Relaxed point defects in AsInSe3 (R3m)

Each is one defect in a periodic cell, named by the atoms that it adds and removes. Nearby atoms may have rearranged, and its site needn't be the most stable one. Unless it was free, the lattice is the bulk crystal's, which may come from another functional.

One Se vacancy (As12In12Se35), relaxed in HSE06+D3(BJ):
59
Lattice="11.4985 0 0 24.9134 7.7451 8.974 -17.2477 -5.5322 8.974" pbc="T T T"
Se 5.947 1.159 3.947
Se -3.877 -2.209 3.969
Se 9.563 0.973 3.973
Se 13.447 1.049 3.951
Se 0.051 -2.13 4.065
Se 3.8 -2.186 4.152
In 4.005 0.146 5.285
In 21.156 3.159 5.341
In 13.421 3.275 5.346
In 17.099 3.408 5.254
In -5.725 -3.307 5.441
In 11.546 0.083 5.427
In 7.722 -0.078 5.511
Se 28.582 5.604 6.931
Se 15.339 2.251 7.007
Se 11.489 2.219 7.104
Se -7.739 -4.413 7.238
Se -3.851 -4.348 7.175
Se -1.958 -1.201 7.219
Se 5.7 -1.023 7.17
Se 24.803 5.493 7.155
Se 21.037 5.656 7.211
Se 7.778 2.162 7.269
Se 1.843 -1.115 7.361
As -3.572 -2.386 8.746
As 23.259 4.486 8.814
As 5.679 0.941 8.877
As 15.304 4.45 8.939
As 3.958 -2.458 9.012
As 9.219 1.357 9.016
As 18.959 4.481 9.018
As 13.463 0.591 9.116
As 0.578 -1.581 9.344
Se -1.955 -3.474 10.207
Se 7.493 0.104 10.25
Se 13.488 3.494 10.246
Se 22.996 6.598 10.2
Se 26.815 6.643 10.237
Se -5.783 -3.489 10.343
Se 3.939 -0.122 10.333
Se 17.108 3.434 10.287
Se 20.741 3.443 10.307
Se 30.552 6.645 10.261
Se -9.449 -3.195 10.356
Se -1.993 -1.146 12.666
Se 11.577 2.301 12.737
Se 5.749 -1.156 12.904
Se 15.355 2.164 12.882
Se 1.982 -1.08 13.113
Se 7.601 2.199 13.11
In 9.727 1.052 13.998
In 15.289 4.28 14.33
In 23.004 4.451 14.303
In 5.666 0.987 14.375
In 13.373 1.208 14.394
Se 13.407 3.338 16.087
As 15.342 2.075 17.713
As 11.475 2.228 17.887
As 19.145 2.212 17.935
